Relaxed crystal structures

LaTa3O9 (Pnma), relaxed in r2SCAN:
{"group": "Pnma", "cell": {"a": 6.589, "b": 7.684, "c": 12.527}, "sites": [["La", "4c", 0.5486, 0.25, 0.023], ["Ta", "4a", 0, 0, 0], ["Ta", "8d", 0.2812, -0.0022, 0.2164], ["O", "8d", 0.2834, 0.0278, 0.0432], ["O", "8d", 0.973, -0.0327, 0.1565], ["O", "8d", 0.5899, 0.017, 0.1657], ["O", "4c", 0.9364, 0.25, 0.0204], ["O", "4c", 0.2938, 0.25, 0.2042], ["O", "4c", 0.3082, 0.75, 0.1814]]}

LaTa3O9 (Pmma), relaxed in r2SCAN:
{"group": "Pmma", "cell": {"a": 16.606, "b": 7.9, "c": 5.552}, "sites": [["La", "4i", 0.0845, 0, 0.2425], ["Ta", "4k", 0.25, 0.2572, 0.2528], ["Ta", "8l", 0.0866, 0.261, 0.7504], ["O", "2e", 0.25, 0, 0.2259], ["O", "2f", 0.25, 0.5, 0.2846], ["O", "4g", 0, 0.2471, 0], ["O", "4h", 0, 0.2076, 0.5], ["O", "4i", 0.0764, 0, 0.7911], ["O", "4j", 0.0807, 0.5, 0.7137], ["O", "8l", 0.1625, 0.2208, 0.4905], ["O", "8l", 0.1639, 0.2511, 0.0075]]}

YNb3O9 (P21), relaxed in r2SCAN:
{"group": "P2_1", "cell": {"a": 8.212, "b": 7.497, "c": 5.231, "beta": 92.18}, "sites": [["Y", "2a", 0.0645, 0.253, 0.4664], ["Nb", "2a", 0.1999, -0.0102, 0.9718], ["Nb", "2a", 0.1982, 0.5069, 0.9768], ["Nb", "2a", 0.5032, 0.0312, 0.4911], ["O", "2a", 0.285, 0.0726, 0.6474], ["O", "2a", 0.2838, 0.442, 0.6449], ["O", "2a", 0.3812, 0.947, 0.1756], ["O", "2a", 0.3808, 0.5642, 0.1723], ["O", "2a", 0.9663, 0.0462, 0.7573], ["O", "2a", 0.9648, 0.4614, 0.7582], ["O", "2a", 0.1547, 0.7532, 0.8341], ["O", "2a", 0.1893, 0.2541, 0.0768], ["O", "2a", 0.5229, 0.2587, 0.3899]]}

YTa3O9 (Pmc21), relaxed in r2SCAN:
{"group": "Pmc2_1", "cell": {"a": 7.76, "b": 5.367, "c": 16.447}, "sites": [["Y", "2a", 0, 0.7463, 0.012], ["Y", "2a", 0, 0.7387, 0.3427], ["Ta", "4c", 0.2583, 0.7488, 0.1644], ["Ta", "4c", 0.262, 0.75, 0.4974], ["Ta", "4c", 0.2613, 0.7624, 0.8241], ["O", "2a", 0, 0.8091, 0.1546], ["O", "2a", 0, 0.8371, 0.4806], ["O", "2a", 0, 0.841, 0.8218], ["O", "2b", 0.5, 0.6689, 0.1591], ["O", "2b", 0.5, 0.6774, 0.4954], ["O", "2b", 0.5, 0.6824, 0.8374], ["O", "4c", 0.1986, 0.4789, 0.0808], ["O", "4c", 0.1838, 0.4615, 0.4197], ["O", "4c", 0.205, 0.4499, 0.7596], ["O", "4c", 0.288, 0.0471, 0.2263], ["O", "4c", 0.2625, 0.0489, 0.5585], ["O", "4c", 0.2666, 0.0588, 0.8907]]}

LuTa3O9 (Pmc21), relaxed in r2SCAN:
{"group": "Pmc2_1", "cell": {"a": 7.712, "b": 5.302, "c": 16.427}, "sites": [["Lu", "2a", 0, 0.743, 0.0135], ["Lu", "2a", 0, 0.735, 0.3449], ["Ta", "4c", 0.2577, 0.7487, 0.1636], ["Ta", "4c", 0.2622, 0.7512, 0.4958], ["Ta", "4c", 0.2604, 0.7648, 0.8223], ["O", "2a", 0, 0.8173, 0.1507], ["O", "2a", 0, 0.8487, 0.478], ["O", "2a", 0, 0.855, 0.8171], ["O", "2b", 0.5, 0.6596, 0.1591], ["O", "2b", 0.5, 0.6691, 0.4946], ["O", "2b", 0.5, 0.6789, 0.8364], ["O", "4c", 0.194, 0.4744, 0.0801], ["O", "4c", 0.1786, 0.4542, 0.4195], ["O", "4c", 0.1983, 0.4438, 0.76], ["O", "4c", 0.2934, 0.054, 0.2225], ["O", "4c", 0.2659, 0.0552, 0.5554], ["O", "4c", 0.2691, 0.0677, 0.8871]]}

ScTa3O9 (Pmc21), relaxed in r2SCAN:
{"group": "Pmc2_1", "cell": {"a": 7.629, "b": 5.187, "c": 16.321}, "sites": [["Sc", "2a", 0, 0.738, 0.017], ["Sc", "2a", 0, 0.7385, 0.3498], ["Ta", "4c", 0.2565, 0.7486, 0.1636], ["Ta", "4c", 0.2622, 0.753, 0.495], ["Ta", "4c", 0.2585, 0.7639, 0.8216], ["O", "2a", 0, 0.8315, 0.1446], ["O", "2a", 0, 0.8703, 0.4756], ["O", "2a", 0, 0.8787, 0.8132], ["O", "2b", 0.5, 0.6463, 0.1615], ["O", "2b", 0.5, 0.6558, 0.4956], ["O", "2b", 0.5, 0.6718, 0.8369], ["O", "4c", 0.185, 0.4686, 0.0807], ["O", "4c", 0.1704, 0.4474, 0.4212], ["O", "4c", 0.1858, 0.4336, 0.7626], ["O", "4c", 0.2984, 0.0647, 0.2192], ["O", "4c", 0.2719, 0.0652, 0.5531], ["O", "4c", 0.2718, 0.0775, 0.8843]]}
